Relaxed point defects in Ca4SiN4 (P21/c)

Each is one defect in a periodic cell, named by the atoms that it adds and removes. Nearby atoms may have rearranged, and its site needn't be the most stable one. Unless it was free, the lattice is the bulk crystal's, which may come from another functional.

One interstitial H atom (Ca32HN32Si8, charge +1), relaxed in r2SCAN:
73
Lattice="9.1384 -5.958 0.0084 -9.1384 -5.958 -0.0084 4.862 0 -9.8142" pbc="T T T"
N 5.689 -7.426 -9.708
N 5.679 -1.452 -9.723
Ca 0.826 -7.463 -9.442
Ca 9.97 -7.481 -9.418
Si 2.52 -5.072 -9.369
Si 11.627 -5.068 -9.332
N -1.135 -6.12 -8.82
N 7.999 -6.15 -8.805
N 1.612 -3.684 -8.756
N 1.578 -9.639 -8.707
Ca 3.854 -8.442 -8.598
Ca 3.873 -2.491 -8.643
Ca -3.687 -5.507 -8.312
Ca 5.498 -5.487 -8.312
N 2.539 -6.362 -8.143
N 11.678 -6.363 -8.118
Ca -2.151 -8.029 -7.568
Ca 7.007 -8.041 -7.563
Ca 9.442 -5.085 -7.193
Ca 0.333 -5.027 -7.23
N 4.803 -9.364 -6.603
N 4.757 -3.38 -6.627
Ca 1.73 -8.471 -6.46
Ca 1.862 -2.499 -6.456
Ca 3.436 -11.416 -6.11
Ca 3.432 -5.463 -6.138
N -0.734 -9.134 -5.956
N -3.402 -6.671 -6.013
N 5.709 -6.691 -6.016
N -0.685 -3.149 -5.953
Si 4.76 -8.047 -5.448
Ca -2.597 -4.536 -5.385
Si 4.809 -2.094 -5.399
Ca 6.455 -4.503 -5.343
N 1.572 -10.459 -5.088
N 1.648 -4.425 -5.043
N 3.237 -7.502 -4.81
N 3.257 -1.496 -4.809
Si 0.033 -9.847 -4.479
Ca -1.602 -7.427 -4.487
Ca 7.559 -7.38 -4.512
Si 0.092 -3.837 -4.46
N 5.662 -8.688 -3.893
N 5.568 -2.793 -3.888
N -0.814 -5.245 -3.848
N 8.256 -5.24 -3.811
Ca 1.42 -6.393 -3.744
Ca 1.433 -0.516 -3.721
Ca 2.671 -9.34 -3.383
Ca 3.082 -3.419 -3.409
H 5.024 -9.119 -3.209
N 0.207 -8.568 -3.244
N 0.087 -2.574 -3.203
Ca -4.575 -6.831 -2.679
Ca 4.501 -6.763 -2.639
Ca -1.952 -3.894 -2.258
Ca 7.001 -3.88 -2.269
N -6.824 -5.515 -1.74
N 2.365 -5.543 -1.736
Ca -0.584 -6.444 -1.508
Ca 8.526 -6.399 -1.515
Ca 1.058 -3.446 -1.202
Ca 0.991 -9.435 -1.126
N 3.301 -8.21 -1.14
N -3.103 -5.748 -1.075
N 3.288 -2.23 -1.129
N 5.989 -5.737 -1.032
Si -6.771 -6.804 -0.508
Si 2.382 -6.828 -0.498
Ca -5.07 -4.414 -0.474
Ca 4.045 -4.404 -0.401
N -0.822 -10.425 -0.113
N -0.772 -4.492 -0.139

One interstitial H atom (Ca32HN32Si8, charge -1), relaxed in r2SCAN:
73
Lattice="9.1384 -5.958 0.0084 -9.1384 -5.958 -0.0084 4.862 0 -9.8142" pbc="T T T"
N 5.644 -1.381 -9.76
N 5.711 -7.488 -9.696
Ca 0.789 -7.5 -9.434
Ca 10.017 -7.513 -9.435
Si 2.504 -5.114 -9.336
Si 11.612 -5.062 -9.339
N 8.098 -6.38 -8.781
N -1.148 -6.123 -8.824
H 7.034 -3.855 -8.782
N 1.554 -9.661 -8.69
N 1.603 -3.717 -8.713
Ca 3.861 -8.427 -8.617
Ca 3.891 -2.516 -8.618
Ca -3.702 -5.494 -8.322
Ca 5.648 -5.462 -8.344
N 2.46 -6.401 -8.103
N 11.708 -6.371 -8.137
Ca -2.152 -8.035 -7.58
Ca 6.996 -8.089 -7.545
Ca 0.313 -5.07 -7.193
Ca 9.378 -5.063 -7.188
N 4.756 -9.344 -6.613
N 4.678 -3.37 -6.565
Ca 1.798 -8.474 -6.435
Ca 1.836 -2.529 -6.426
Ca 3.405 -11.418 -6.119
Ca 3.443 -5.473 -6.149
N -3.458 -6.654 -6.005
N 5.727 -6.667 -6.017
N -0.712 -9.103 -5.921
N -0.692 -3.181 -5.927
Si 4.804 -8.051 -5.393
Si 4.765 -2.076 -5.374
Ca -2.663 -4.504 -5.339
Ca 6.45 -4.472 -5.328
N 1.598 -10.403 -5.024
N 1.634 -4.451 -5.011
N 3.249 -7.458 -4.81
N 3.215 -1.475 -4.782
Ca -1.632 -7.399 -4.492
Ca 7.531 -7.404 -4.497
Si 0.05 -9.795 -4.427
Si 0.077 -3.857 -4.424
N 5.582 -8.738 -3.888
N 5.549 -2.764 -3.875
N -0.842 -5.248 -3.819
N 8.264 -5.221 -3.796
Ca 1.444 -6.445 -3.711
Ca 1.41 -0.479 -3.695
Ca 3.071 -9.409 -3.406
Ca 3.048 -3.415 -3.378
N 0.082 -8.511 -3.196
N 0.085 -2.58 -3.184
Ca -4.586 -6.818 -2.667
Ca 4.546 -6.83 -2.646
Ca -2.077 -3.89 -2.276
Ca 6.985 -3.841 -2.258
N -6.771 -5.5 -1.754
N 2.317 -5.595 -1.661
Ca -0.539 -6.424 -1.509
Ca 8.457 -6.407 -1.518
Ca 1.001 -9.447 -1.223
N 3.308 -8.27 -1.196
N 3.277 -2.207 -1.178
Ca 1.053 -3.445 -1.101
N -3.117 -5.783 -1.039
N 5.972 -5.732 -1.032
Si 2.418 -6.931 -0.475
Si -6.782 -6.791 -0.53
Ca -5.067 -4.43 -0.439
Ca 3.918 -4.424 -0.306
N -0.841 -10.41 -0.132
N -0.798 -4.526 -0.089

One interstitial H atom (Ca32HN32Si8, atomic moments summing to 0.3 μB), relaxed in r2SCAN:
73
Lattice="9.1384 -5.958 0.0084 -9.1384 -5.958 -0.0084 4.862 0 -9.8142" pbc="T T T"
N 5.674 -7.419 -9.696
N 5.665 -1.492 -9.687
Ca 0.812 -7.481 -9.44
Ca 9.962 -7.489 -9.406
Si 2.514 -5.108 -9.344
Si 11.623 -5.071 -9.324
N -1.134 -6.141 -8.821
N 8 -6.146 -8.794
N 1.587 -3.705 -8.778
N 1.568 -9.643 -8.701
Ca 3.841 -8.432 -8.604
Ca 3.852 -2.5 -8.641
Ca -3.662 -5.5 -8.311
Ca 5.531 -5.473 -8.3
N 2.49 -6.364 -8.078
N 11.661 -6.36 -8.099
Ca 6.994 -8.062 -7.572
Ca -2.151 -8.039 -7.571
Ca 9.464 -5.079 -7.176
Ca 0.317 -5.042 -7.234
N 4.805 -9.328 -6.603
N 4.765 -3.387 -6.639
Ca 1.743 -8.439 -6.454
Ca 1.838 -2.489 -6.446
Ca 3.46 -11.405 -6.062
N -3.4 -6.686 -6.05
N 5.726 -6.65 -6.057
Ca 3.438 -5.442 -6.122
N -0.688 -3.156 -5.956
N -0.729 -9.124 -5.949
Si 4.791 -7.996 -5.456
Si 4.805 -2.099 -5.414
Ca -2.65 -4.533 -5.339
Ca 6.464 -4.491 -5.339
N 1.577 -10.429 -5.074
N 1.645 -4.415 -5.031
N 3.252 -7.469 -4.816
N 3.249 -1.517 -4.827
Si 0.042 -9.822 -4.462
Ca -1.603 -7.407 -4.495
Ca 7.593 -7.367 -4.527
Si 0.085 -3.833 -4.454
N 5.689 -8.55 -3.907
N 5.577 -2.782 -3.901
N -0.826 -5.225 -3.824
N 8.259 -5.216 -3.798
Ca 1.425 -6.393 -3.74
Ca 1.448 -0.491 -3.72
H 5.186 -9.409 -3.567
Ca 2.795 -9.362 -3.397
Ca 3.095 -3.401 -3.399
N 0.184 -8.535 -3.238
N 0.097 -2.559 -3.209
Ca -4.537 -6.771 -2.71
Ca 4.517 -6.788 -2.63
Ca 6.993 -3.868 -2.256
Ca -2.036 -3.896 -2.241
N -6.949 -5.534 -1.679
N 2.341 -5.548 -1.717
Ca -0.595 -6.435 -1.512
Ca 8.569 -6.395 -1.513
Ca 1.026 -3.459 -1.207
Ca 0.985 -9.417 -1.148
N 3.287 -8.21 -1.112
N 3.271 -2.23 -1.142
N -3.061 -5.826 -1.03
N 5.98 -5.735 -1.02
Si -6.797 -6.828 -0.491
Si 2.37 -6.83 -0.481
Ca -5.08 -4.446 -0.534
Ca 4.033 -4.41 -0.406
N -0.825 -10.43 -0.1
N -0.782 -4.511 -0.111
